Relaxed surfaces of Ba5B3O9F (Pnma)

Miller indices refer to the conventional cell with roughly a = 7.6 Å, b = 14.8 Å, c = 10.3 Å. A slab's termination, or an adsorbate's site, needn't be the most stable one. Unless it was free, the lattice is the bulk crystal's, which may come from another functional.

A (121) slab (36 B, 60 Ba, 12 F and 108 O atoms), relaxed in r2SCAN:
216
Lattice="12.824 0 0 -3.734 19.2506 0 0 0 29.9905" pbc="T T F"
Ba 0.747 6.999 8.003
Ba 11.02 2.443 8.087
F 2.212 13.858 8.059
O -0.6 4.628 8.168
O 1.769 4.655 8.361
Ba 2.604 16.465 8.533
O 0.856 18.325 8.494
B 0.594 4.02 8.585
O 3.018 8.088 8.608
O 8.976 4.025 8.719
O 11.215 7.93 8.749
B 9.893 8.377 8.698
O 9.676 9.742 8.702
O 8.839 7.505 8.899
Ba 2.402 0.873 9.036
Ba -0.147 13.795 9.147
Ba 5.968 13.783 9.062
O 0.477 2.792 9.239
B 4.209 7.944 9.279
O -3.133 18.161 9.313
O 4.964 16.097 9.445
O 11.372 0.203 9.593
Ba 7.122 5.801 9.562
O 4.917 9.108 9.63
Ba 2.725 10.476 9.636
F 3.967 2.806 9.76
O 4.674 6.744 9.787
Ba 7.437 9.908 9.82
B 1.237 18.661 9.761
B 8.769 3.3 9.856
O 8.185 12.992 9.935
O 2.594 18.625 10.126
B 8.609 18.576 10.05
Ba 10.906 5.769 10.208
O -2.253 12.934 10.262
Ba 9.338 15.656 10.335
Ba 8.825 0.23 10.466
O 9.908 2.727 10.456
O 7.551 3.128 10.463
B 9.313 12.461 10.549
Ba 2.88 5.029 10.619
O 0.661 6.651 10.588
O 1.433 15.377 10.575
Ba -1.461 9.875 10.686
F 0.791 12.098 10.727
O 4.833 12.306 10.664
O -0.925 15.72 10.699
B 5.548 16.228 10.699
O 0.315 19.022 10.726
O 1.015 9.021 10.907
O 6.62 15.39 11.002
B 1.307 7.69 11.219
B 0.311 15.798 11.293
O 8.55 18.113 11.38
Ba 5.389 1.913 11.638
O 9.153 11.524 11.565
O 5.084 17.132 11.618
O 7.536 8.055 11.685
B 4.85 11.367 11.693
Ba 12.072 1.821 11.775
O 8.705 5.959 11.771
B 8.712 7.338 11.829
F 1.787 1.323 11.864
O 9.899 8.014 12.081
O 2.267 7.448 12.19
O 3.623 10.932 12.17
Ba 2.694 13.646 12.183
Ba 4.955 8.175 12.257
O 6.019 10.921 12.262
Ba -1.528 18.067 12.347
O 0.45 16.203 12.595
Ba 7.174 13.374 12.687
Ba 2.693 17.644 12.696
O 9.393 14.924 12.831
O 7.655 0.847 12.894
Ba 8.766 3.57 12.905
O 3.805 3.81 12.948
O 11.423 4.25 12.948
O 10.029 0.697 13.043
Ba -1.558 12.872 13.087
F -1.117 10.268 13.305
B 4.957 4.452 13.378
Ba 7.078 17.238 13.351
B 8.785 0.367 13.542
O 4.974 5.83 13.491
Ba 1.485 9.872 13.486
O 4.397 0.407 13.649
Ba 8.351 9.846 13.568
O 6.091 3.72 13.71
O 4.818 13.821 13.782
B -0.475 4.004 13.946
O 0.983 12.712 13.913
Ba 10.983 6.71 14.233
B 9.473 15.081 14.21
O 3.144 15.446 14.32
Ba 2.413 2.094 14.438
O -0.227 2.706 14.388
O 0.21 5.054 14.531
F 8.974 18.71 14.467
Ba 2.553 6.245 14.58
O 4.942 18.787 14.632
O 3.728 8.862 14.723
B 4.12 14.554 14.73
B 0.501 18.744 14.656
O -2.122 15.019 14.848
O 6.115 8.749 14.948
Ba 4.86 11.361 14.854
O 8.317 15.303 14.924
O -0.759 18.32 15.043
O 9.863 11.766 15.067
O 7.478 12.05 15.143
Ba 0.496 15.708 15.137
B 4.855 8.325 15.334
B 1.236 12.515 15.261
O 1.628 18.207 15.268
Ba 6.537 1.574 15.411
O 0.414 8.283 15.358
O 8.88 2.765 15.46
F 9.206 8.36 15.524
O 9.317 5.112 15.603
Ba 6.677 5.724 15.552
O 2.211 11.623 15.671
Ba 10.931 1.109 15.758
B 8.707 11.989 15.781
B 9.565 3.815 16.044
O 4.373 14.357 16.078
O 0.537 13.248 16.209
O 2.999 4.098 16.28
O 4.693 7.411 16.341
B 0.305 7.451 16.449
Ba -2.995 17.224 16.423
O 4.116 1.989 16.499
Ba 3.871 17.197 16.505
B 4.133 3.367 16.613
Ba -1.722 9.831 16.64
F 6.473 16.801 16.686
O -0.939 7.122 16.947
Ba 6.914 14.197 16.904
O 10.491 3.569 17.043
O 5.285 4.009 17.043
Ba 0.324 4.248 17.086
O 1.435 6.971 17.097
O 8.786 12.145 17.16
Ba 2.663 9.425 17.295
Ba -1.818 13.695 17.303
O 4.905 10.866 17.396
Ba 6.884 9.002 17.643
O -0.663 16.148 17.729
Ba 0.401 18.894 17.733
O 6.823 0.371 17.801
Ba 2.662 13.423 17.807
O 1.733 16.138 17.82
O 8.28 19.055 17.909
F 7.303 6.496 18.126
B 0.377 0.481 18.162
O 0.385 1.86 18.22
Ba 9.842 5.997 18.216
B 0.506 15.702 18.298
O -2.18 19.014 18.306
Ba 3.701 5.905 18.352
O 0.272 9.937 18.372
O 9.027 15.545 18.426
O 9.63 8.956 18.61
B 5.045 11.271 18.697
B 7.783 0.128 18.771
O -1.264 11.679 18.988
O 4.341 18.048 19.084
O 5.04 8.048 19.265
B -0.192 10.841 19.292
O 6.281 11.349 19.291
O 0.523 14.764 19.326
F 4.565 14.971 19.264
Ba 6.817 17.194 19.304
O 8.429 1.167 19.403
Ba 6.21 2.789 19.371
O 3.923 11.692 19.416
B 8.867 14.608 19.441
O 1.539 4.691 19.528
O -0.818 5.091 19.534
Ba 0.265 7.589 19.525
Ba 8.842 11.413 19.656
O 7.609 14.135 19.728
Ba 11.008 2.05 19.782
O 2.762 8.444 19.864
B 9.571 8.493 19.94
B 0.321 4.518 20.135
O 9.995 14.077 20.055
O 4.416 1.075 20.203
F 5.123 5.013 20.231
B 4.119 8.408 20.23
Ba -2.081 17.161 20.171
Ba 1.968 2.018 20.428
O 10.542 7.615 20.397
Ba 2.631 16.593 20.355
O 0.439 17.961 20.36
O 0.392 10.972 20.545
O 8.489 8.909 20.678
B 1.147 19.126 20.711
O 8.613 5.027 20.752
Ba 5.503 13.275 20.844
Ba -0.613 13.286 20.928
Ba 6.688 6.946 20.955
O 0.251 0.313 21.091
O 6.965 19.139 21.241
O 0.114 3.793 21.272
O 8.504 17.327 21.288
B 8.287 18.692 21.293
B 8.496 3.798 21.405
O 2.337 18.981 21.383
O 4.5 8.744 21.497
Ba 2.752 10.604 21.458
O 7.32 3.163 21.629
O 9.69 3.19 21.822
Ba 10.894 5.376 21.904
F 3.144 13.212 21.931
Ba 8.343 0.819 21.988

A (101) slab (24 B, 40 Ba, 8 F and 72 O atoms), relaxed in r2SCAN:
144
Lattice="12.824 0 0 0 14.8349 0 0 0 28.4355" pbc="T T F"
O 12.064 3.709 8.03
F 5.186 3.709 8.162
O 1.659 3.709 8.607
Ba 6.556 1.776 8.845
O 8.536 3.709 8.752
Ba 6.556 5.641 8.845
B 0.321 3.709 8.853
O 0.327 0.575 9.139
O 0.327 6.842 9.139
Ba 10.925 1.729 9.296
Ba 10.925 5.688 9.296
O 6.818 8.514 9.43
O 6.818 13.738 9.43
B 0.466 8.035 9.77
Ba 4.278 8.929 9.838
Ba 0.333 11.126 9.819
Ba 4.278 13.323 9.838
B 0.466 14.217 9.77
O 8.497 0.533 10.035
O 8.497 6.884 10.035
O 1.764 8.523 10.037
O 1.764 13.73 10.037
B 8.519 3.709 10.119
O 12.212 8.781 10.198
O 12.212 13.472 10.198
Ba 2.113 1.859 10.349
O 12.819 3.709 10.258
Ba 2.113 5.558 10.349
B 7.764 8.025 10.319
Ba 7.71 11.126 10.328
B 7.764 14.228 10.319
F 10.23 11.126 10.464
O 4.826 1.272 10.795
O 7.275 3.709 10.758
O 4.826 6.145 10.795
O 9.668 3.709 10.889
O 3.038 11.126 11.121
O 5.384 11.126 11.357
O 7.962 8.674 11.534
O 7.962 13.578 11.534
B 4.982 0.597 11.998
B 4.982 6.82 11.998
B 4.133 11.126 11.968
Ba 10.575 9.102 12.136
Ba 10.575 13.15 12.136
O 4.279 8.011 12.179
O 4.279 14.241 12.179
O 11.226 1.068 12.258
O 11.226 6.35 12.258
O 12.722 11.126 12.28
Ba 8.6 1.641 12.469
F 2.622 3.709 12.482
Ba 5.248 3.709 12.453
Ba 8.6 5.777 12.469
O 0.783 1.284 12.616
Ba 12.019 3.709 12.614
O 0.783 6.134 12.616
B 12.408 0.623 12.818
B 12.408 6.794 12.818
Ba 1.878 9.047 12.762
Ba 1.878 13.205 12.762
O 5.816 1.051 12.997
O 5.816 6.367 12.997
F 8.061 11.126 13.233
O 4.013 11.126 13.331
O 12.422 7.928 13.622
Ba 6.225 9.191 13.569
B 12.528 11.126 13.64
Ba 6.225 13.061 13.569
O 12.422 14.324 13.622
O 7.454 3.709 13.983
O 11.263 11.126 14.168
O 9.84 3.709 14.267
O 0.825 11.126 14.453
O 8.681 0.511 14.813
B 8.575 3.709 14.795
O 8.681 6.907 14.813
Ba 2.054 1.774 14.866
Ba 2.054 5.644 14.866
O 4.266 3.709 15.104
F 0.218 3.709 15.202
O 2.463 8.468 15.439
O 2.463 13.784 15.439
B 8.695 8.041 15.617
B 8.695 14.212 15.617
Ba 6.401 1.63 15.674
Ba 6.401 5.788 15.674
O 7.496 8.701 15.819
Ba 9.084 11.126 15.821
O 7.496 13.551 15.819
Ba 12.503 9.058 15.966
Ba 3.031 11.126 15.982
F 5.657 11.126 15.953
Ba 12.503 13.194 15.966
O 8.381 3.709 16.156
O 9.877 8.485 16.177
O 9.877 13.767 16.177
O 4 0.594 16.257
Ba 10.528 1.684 16.299
Ba 10.528 5.733 16.299
O 4 6.824 16.257
B 3.297 8.014 16.437
B 3.297 14.238 16.437
B 4.146 3.709 16.467
O 0.317 1.256 16.902
O 0.317 6.161 16.902
O 2.895 3.709 17.079
O 5.241 3.709 17.315
O 11.435 11.126 17.547
O 3.453 8.69 17.64
O 3.453 13.563 17.64
O 1.004 11.126 17.677
F 10.873 3.709 17.971
B 0.515 0.607 18.117
Ba 0.569 3.709 18.108
B 0.515 6.81 18.117
Ba 6.166 9.277 18.086
Ba 6.166 12.976 18.086
O 8.891 1.363 18.237
O 8.891 6.054 18.237
O 8.284 11.126 18.178
B 12.584 11.126 18.316
O 6.515 1.105 18.399
O 6.515 6.312 18.399
O 12.606 7.951 18.401
O 12.606 14.302 18.401
Ba 4.001 1.512 18.597
Ba 7.946 3.709 18.616
Ba 4.001 5.905 18.597
B 7.813 0.617 18.665
B 7.813 6.8 18.665
O 1.461 1.096 19.006
O 1.461 6.321 19.006
Ba 10.177 9.147 19.14
Ba 10.177 13.106 19.14
O 7.952 7.993 19.296
O 7.952 14.26 19.296
Ba 1.723 9.194 19.59
B 7.958 11.126 19.583
Ba 1.723 13.058 19.59
O 12.567 11.126 19.683
O 6.62 11.126 19.828
F 3.093 11.126 20.273
O 9.039 11.126 20.406

A (001) slab (24 B, 40 Ba, 8 F and 72 O atoms), relaxed in r2SCAN:
144
Lattice="7.6344 0 0 0 14.8349 0 0 0 36.4597" pbc="T T F"
F 1.385 11.211 7.792
O 5.98 3.583 7.96
Ba 4.351 1.465 8.149
Ba 7.429 5.734 8.181
O 4.555 9.061 9.079
O 4.462 13.545 9.15
Ba 2.058 9.23 9.162
B 5.878 3.657 9.323
Ba 1.85 13.204 9.277
O 5.826 7.024 9.366
O 6.006 0.497 9.589
O 2.395 1.043 9.839
O 1.708 6.36 9.782
B 5.269 8.182 9.854
O 4.677 3.373 9.96
B 5.335 14.2 10.001
O 6.967 4.053 10.102
Ba 5.466 11.192 10.293
Ba 2.156 3.689 10.738
O 0.469 11.227 10.946
O 2.861 11.179 10.934
B 2.077 6.81 11.039
B 2.438 0.642 11.167
O 5.457 8.481 11.215
O 5.536 13.75 11.299
O 1.664 8.061 11.475
B 1.663 11.167 11.629
O 1.711 14.371 11.601
Ba 5.551 5.735 11.723
Ba 5.826 1.802 11.855
O 2.878 6.043 11.876
O 3.202 1.331 12.087
F 0.812 3.577 12.914
Ba 7.399 9.054 13.01
O 1.678 11.118 13.016
Ba 3.575 9.062 13.087
O 5.465 11.115 13.077
Ba 3.621 13.201 13.131
Ba 7.448 13.21 13.083
F 4.556 3.782 13.219
O 6.868 6.058 14.108
O 6.941 1.288 14.25
Ba 1.862 5.601 14.337
Ba 1.95 1.73 14.394
O 5.465 7.946 14.537
B 5.486 11.102 14.465
O 5.507 14.244 14.611
O 1.659 8.393 14.946
B 6.086 6.792 14.984
O 1.73 13.785 14.993
B 6.099 0.571 15.078
O 6.702 11.089 15.116
O 4.311 11.096 15.183
Ba 5.968 3.698 15.426
Ba 1.6 11.091 15.864
O 3.269 3.684 16.127
O 0.878 3.708 16.179
O 5.921 6.387 16.304
B 1.485 7.984 16.261
B 1.491 14.195 16.295
O 5.845 0.999 16.37
O 2.1 6.828 16.712
O 2.096 0.507 16.776
B 2.09 3.705 16.838
Ba 5.69 9.154 16.932
Ba 5.652 13.028 16.969
O 0.696 8.716 17.132
O 0.653 13.466 17.119
F 2.981 11.09 18.077
Ba 0.151 1.628 18.242
Ba 3.968 1.628 18.218
O 2.104 3.717 18.227
O 5.922 3.717 18.233
Ba 3.99 5.768 18.195
Ba 0.173 5.768 18.264
F 6.799 11.09 18.383
O 4.513 8.716 19.327
O 4.47 13.466 19.34
Ba 1.873 9.154 19.527
Ba 1.835 13.028 19.491
B 5.908 3.705 19.622
O 5.913 0.507 19.683
O 5.917 6.828 19.748
O 2.028 0.999 20.089
O 2.104 6.387 20.156
B 5.302 7.984 20.198
B 5.308 14.195 20.164
O 4.696 3.708 20.281
O 7.086 3.684 20.333
Ba 5.417 11.091 20.595
Ba 2.151 3.698 21.033
O 0.494 11.096 21.276
O 2.885 11.089 21.343
B 2.281 0.571 21.382
B 2.269 6.792 21.476
O 5.476 8.393 21.514
O 5.547 13.785 21.467
O 1.689 14.244 21.848
O 1.648 7.946 21.923
B 1.669 11.102 21.995
Ba 5.767 1.73 22.066
Ba 5.679 5.601 22.123
O 3.124 1.288 22.209
O 3.051 6.058 22.352
F 0.739 3.782 23.24
Ba 7.438 13.201 23.328
Ba 3.582 9.054 23.45
Ba 7.392 9.062 23.372
O 1.648 11.115 23.383
O 5.496 11.118 23.444
Ba 3.631 13.21 23.377
F 4.629 3.577 23.546
O 7.019 1.331 24.373
Ba 2.009 1.802 24.605
O 6.695 6.043 24.584
Ba 1.734 5.735 24.736
B 5.48 11.167 24.831
O 5.528 14.371 24.858
O 5.481 8.061 24.985
O 1.639 8.481 25.244
O 1.719 13.75 25.161
B 6.256 0.642 25.293
B 5.894 6.81 25.421
O 4.286 11.227 25.514
O 6.678 11.179 25.525
Ba 5.974 3.689 25.722
Ba 1.649 11.192 26.167
O 3.15 4.053 26.358
O 0.86 3.373 26.5
B 1.518 14.2 26.459
O 6.212 1.043 26.62
B 1.452 8.182 26.605
O 5.525 6.36 26.678
O 2.189 0.497 26.871
B 2.061 3.657 27.136
O 2.009 7.024 27.093
Ba 5.667 13.204 27.183
Ba 5.875 9.23 27.297
O 0.645 13.545 27.31
O 0.737 9.061 27.381
Ba 0.534 1.465 28.311
Ba 3.612 5.734 28.278
O 2.163 3.583 28.5
F 5.203 11.211 28.667

A (120) slab (24 B, 40 Ba, 8 F and 72 O atoms), relaxed in r2SCAN with the first 56 atoms held:
144
Lattice="10.3039 0 0 0 21.2888 0 0 0 26.3611" pbc="T T F"
O 0.688 0.529 11.258
O 9.224 11.785 11.299
O 4.072 0.824 11.606
Ba 7.754 4.02 11.557
B 9.684 0.671 11.696
B 6.331 6.849 11.698
Ba 0.217 6.897 11.651
O 7.721 6.859 11.688
O 8.832 20.871 11.743
Ba 2.55 14.381 11.832
Ba 7.702 9.645 11.869
B 4.532 2.067 12.005
O 3.68 3.156 11.958
B 1.179 17.178 12.004
O 2.569 17.168 12.014
O 9.224 1.914 12.095
Ba 5.368 17.13 12.05
Ba 2.602 20.007 12.144
O 5.84 2.209 12.444
O 4.072 12.242 12.402
O 5.674 5.979 12.543
F 2.427 5.893 12.626
B 9.684 12.148 12.553
O 1.472 9.219 12.721
O 0.688 12.582 12.708
O 0.466 16.334 12.824
Ba 1.3 2.624 13.102
Ba 6.452 13.228 13.141
Ba 3.852 8.061 13.22
Ba 9.004 18.665 13.259
O 9.838 4.955 13.537
O 8.832 12.07 13.64
O 9.616 8.707 13.653
F 7.877 15.396 13.735
B 0.62 9.141 13.808
O 4.63 15.31 13.818
O 4.464 19.08 13.917
O 6.232 9.047 13.959
Ba 7.702 1.282 14.217
O 7.735 4.121 14.348
Ba 4.935 4.159 14.311
O 1.08 19.375 14.266
B 9.124 4.111 14.358
O 6.624 18.133 14.403
B 5.772 19.222 14.356
Ba 7.754 6.907 14.529
Ba 2.602 11.644 14.492
O 1.472 0.418 14.618
O 2.583 14.43 14.674
B 3.973 14.44 14.664
Ba 10.087 14.392 14.71
B 0.62 20.618 14.665
Ba 2.55 17.269 14.804
O 6.232 20.465 14.755
O 1.08 9.504 15.062
O 9.616 20.76 15.104
Ba 8.58 2.626 7.853
Ba 3.595 13.486 8.182
F 8.48 0.211 8.465
O 9.737 10.569 8.465
O 0.531 3.115 8.634
O 5.919 13.959 8.703
O 0.256 16.591 8.707
O 4.412 21.075 8.706
B 0.478 15.242 8.824
O 4.459 3.368 8.867
O 7.563 9.565 8.855
Ba 7.803 6.787 8.958
B 8.967 9.6 9.009
O 9.746 14.361 8.983
O 1.791 14.795 9.045
Ba 8.088 12.522 9.088
B 5.757 3.598 9.171
O 9.32 4.826 9.333
Ba 4.981 9.504 9.285
Ba 2.705 17.312 9.251
O 2.359 19.951 9.254
B 3.771 20.069 9.329
Ba 2.654 1.651 9.418
O 6.693 2.596 9.407
B 0.291 4.218 9.433
O 6.193 4.924 9.36
Ba 10.076 19.841 9.562
O 9.512 8.656 9.893
B 5.698 14.637 9.886
O 3.607 11.743 10.076
O 4.454 15.24 10.072
F 2.837 8.4 10.157
O 4.416 19.146 10.172
O 1.189 4.708 10.33
Ba 6.341 0.102 10.389
Ba 3.694 5.318 10.424
Ba 1.153 10.566 10.475
Ba 8.9 15.986 10.788
O 5.65 7.753 10.915
O 6.643 14.682 10.892
O 5.749 11.248 11.023
F 7.594 18.149 11.006
B 4.478 11.757 11.183
O 0.521 18.088 11.229
O 9.783 3.201 15.132
B 5.826 9.531 15.178
O 4.555 10.041 15.338
F 2.709 3.14 15.355
O 4.653 13.535 15.446
O 3.661 6.607 15.469
Ba 1.404 5.303 15.573
Ba 9.151 10.723 15.887
Ba 6.61 15.971 15.937
O 9.115 16.581 16.031
Ba 3.963 21.186 15.973
O 5.888 2.143 16.189
F 7.466 12.889 16.204
O 5.85 6.049 16.29
O 6.696 9.546 16.285
B 4.606 6.652 16.475
O 0.792 12.633 16.468
Ba 0.228 1.448 16.799
B 10.013 17.07 16.929
Ba 7.65 19.637 16.943
B 6.533 1.22 17.032
O 4.111 16.365 17.001
O 0.984 16.463 17.028
O 3.611 18.693 16.954
O 7.945 1.337 17.107
Ba 7.599 3.976 17.11
Ba 5.323 11.785 17.076
B 4.547 17.69 17.19
O 8.512 6.494 17.316
Ba 2.216 8.766 17.273
O 0.558 6.928 17.378
B 1.337 11.688 17.352
Ba 2.5 14.502 17.403
B 9.826 6.047 17.537
O 2.741 11.724 17.506
O 5.845 17.92 17.494
O 5.892 0.214 17.655
O 10.048 4.698 17.655
O 4.385 7.33 17.658
O 9.773 18.173 17.727
O 0.567 10.72 17.896
F 1.823 21.078 17.896
Ba 6.709 7.802 18.179
Ba 1.724 18.663 18.508

A (011) slab (24 B, 40 Ba, 8 F and 72 O atoms), relaxed in r2SCAN with the first 68 atoms held:
144
Lattice="7.6344 0 0 0 18.0622 0 0 0 32.5103" pbc="T T F"
Ba 2.195 6.109 12.272
Ba 1.622 15.14 12.272
O 5.946 2.778 13.006
O 5.505 11.81 13.006
O 2.098 3.377 13.068
O 1.719 12.408 13.068
O 4.519 1.013 13.755
O 6.932 10.044 13.755
B 5.333 2.095 14.041
B 6.119 11.126 14.041
F 0.796 7.37 14.088
F 3.022 16.401 14.088
Ba 1.88 0.742 14.153
Ba 1.937 9.773 14.153
Ba 5.754 5.136 14.266
F 4.613 7.539 14.332
Ba 5.697 14.167 14.266
F 6.839 16.571 14.332
B 2.301 3.783 14.378
B 1.516 12.815 14.378
O 3.115 4.865 14.664
O 0.702 13.896 14.664
O 5.536 2.501 15.352
O 1.688 3.1 15.413
O 5.915 11.532 15.352
O 2.129 12.131 15.413
Ba 6.012 8.801 16.148
Ba 5.439 17.832 16.148
Ba 1.937 6.592 16.363
Ba 1.88 15.623 16.363
O 6.932 6.124 16.477
O 4.519 15.156 16.477
O 0.512 0.159 16.708
O 3.306 9.19 16.708
O 2.902 0.191 16.754
O 0.915 9.222 16.754
Ba 7.437 3.049 17.238
Ba 4.014 12.08 17.238
B 1.689 0.566 17.294
Ba 3.62 3.079 17.281
B 2.128 9.597 17.294
Ba 0.197 12.11 17.281
B 6.119 6.015 17.591
B 5.333 15.046 17.591
O 5.505 4.806 17.87
O 5.946 13.837 17.87
O 1.675 1.358 18.435
O 5.492 1.367 18.447
O 5.915 7.101 18.43
O 2.143 10.389 18.435
O 5.96 10.398 18.447
O 5.536 16.132 18.43
O 1.719 4.655 18.453
O 2.098 13.686 18.453
O 2.129 6.95 19.012
O 1.688 15.981 19.012
B 1.516 5.741 19.291
B 2.301 14.772 19.291
B 5.506 2.159 19.588
Ba 0.197 8.707 19.644
Ba 4.014 8.677 19.602
B 5.945 11.19 19.588
Ba 3.62 17.738 19.644
Ba 7.437 17.708 19.602
O 6.719 2.534 20.128
O 4.733 11.565 20.128
O 4.329 2.566 20.174
O 7.123 11.597 20.174
Ba 1.605 1.186 7.825
Ba 2.212 10.217 7.825
O 4.332 8.953 8.125
O 7.12 17.984 8.125
O 3.239 3.392 8.308
O 0.578 12.423 8.308
O 0.834 3.549 8.373
O 2.984 12.58 8.373
B 2.088 3.851 8.851
Ba 4.013 6.247 8.892
B 1.729 12.883 8.851
Ba 7.438 15.278 8.892
Ba 0.16 6.133 9.027
Ba 3.657 15.164 9.027
B 5.253 9.029 9.143
B 6.199 18.06 9.143
O 5.981 7.849 9.425
O 5.471 16.88 9.425
O 2.035 7.757 9.9
O 1.783 16.788 9.9
O 6.039 1.064 10.005
O 2.147 4.652 10.011
O 5.898 4.655 10.004
O 5.413 10.095 10.005
O 1.67 13.683 10.011
O 5.554 13.686 10.004
O 2.062 1.083 10.306
O 1.756 10.114 10.306
B 2.268 8.881 10.693
B 1.549 17.912 10.693
Ba 4.081 2.752 10.913
Ba 7.37 11.783 10.913
Ba 0.154 2.831 11.129
Ba 3.663 11.862 11.129
B 5.909 5.403 11.164
B 5.543 14.434 11.164
O 4.712 5.8 11.705
O 7.111 5.777 11.723
O 4.341 14.809 11.723
O 6.74 14.831 11.705
O 2.997 8.782 11.86
O 0.82 17.813 11.86
Ba 5.707 8.373 12.084
Ba 5.744 17.404 12.084
Ba 5.63 5.083 20.426
O 0.656 5.631 20.391
Ba 5.821 14.114 20.426
O 3.162 14.662 20.391
Ba 1.64 2.917 20.91
Ba 2.177 11.948 20.91
O 6.024 8.871 21.368
O 5.428 17.903 21.368
O 2.04 0.069 21.673
O 1.777 9.1 21.673
O 4.625 7.016 21.801
O 6.827 16.047 21.801
B 5.553 7.929 22.248
B 5.899 16.96 22.248
Ba 0.787 6.823 22.73
Ba 3.03 15.854 22.73
B 1.203 0.217 22.79
O 0.427 1.354 22.842
Ba 5.698 1.901 22.791
B 2.614 9.248 22.79
O 3.39 10.385 22.842
Ba 5.754 10.932 22.791
F 2.444 4.77 22.97
F 1.373 13.801 22.97
F 5.931 4.517 23.116
F 5.521 13.548 23.116
O 6.062 7.891 23.528
O 5.39 16.923 23.528
O 2.624 8.249 23.753
O 1.193 17.28 23.753
Ba 4.204 6.276 24.154
Ba 7.247 15.307 24.154

A (010) slab (12 B, 20 Ba, 4 F and 36 O atoms), relaxed in r2SCAN with the first 32 atoms held:
72
Lattice="7.6344 0 0 0 10.3039 0 0 0 30.6349" pbc="T T F"
Ba 1.622 0.217 13.381
F 3.022 2.427 13.381
F 6.839 2.725 13.381
Ba 5.439 4.935 13.381
O 0.512 5.618 13.381
O 2.902 5.674 13.381
B 1.689 6.331 13.381
O 1.675 7.721 13.381
O 5.492 7.735 13.381
B 5.506 9.124 13.381
O 4.329 9.838 13.381
O 6.719 9.782 13.381
Ba 5.697 1.3 15.317
Ba 1.88 3.852 15.317
Ba 7.437 7.702 15.452
Ba 3.62 7.754 15.452
O 0.702 1.472 15.767
O 4.519 3.68 15.767
O 5.536 5.84 16.078
O 1.719 9.616 16.078
B 1.516 0.62 16.492
B 5.333 4.532 16.492
O 1.688 6.232 16.535
O 5.505 9.224 16.535
O 2.129 1.08 17.644
O 5.946 4.072 17.644
B 2.301 5.772 17.687
B 6.119 9.684 17.687
O 5.915 0.688 18.1
O 2.098 4.464 18.1
O 3.115 6.624 18.412
O 6.932 8.832 18.412
O 2.414 6.151 7.661
Ba 1.874 8.554 8.153
Ba 0.089 2.275 8.313
Ba 3.928 2.821 8.37
O 7.196 9.363 8.491
O 5.599 0.843 8.781
B 1.993 5.557 8.796
O 1.814 4.169 8.899
O 2.206 0.924 8.99
B 6.083 9.874 9.104
O 6.101 3.865 9.362
O 1.756 6.344 9.957
B 1.62 0.524 10.19
O 5.495 9.234 10.197
B 5.379 4.48 10.362
O 1.883 9.575 10.709
O 0.746 1.398 10.834
O 4.33 3.715 10.91
O 5.647 5.724 10.869
Ba 7.416 7.688 11.178
Ba 3.687 7.666 11.331
Ba 5.575 1.29 11.501
Ba 1.709 3.916 11.497
Ba 4.015 2.501 18.677
Ba 0.223 2.61 18.733
Ba 5.719 6.461 18.838
Ba 1.931 9.076 18.851
O 3.343 0.38 20.45
O 0.941 0.456 20.606
O 5.934 2.694 20.588
Ba 6.006 0.096 20.738
B 2.17 1.098 20.654
O 2.205 2.486 20.657
O 7.187 4.759 20.658
B 5.989 4.03 20.775
Ba 2.263 4.953 20.859
O 4.876 4.81 21.086
F 5.848 7.86 21.28
Ba 6.442 6.054 22.744
F 1.215 6.092 22.925
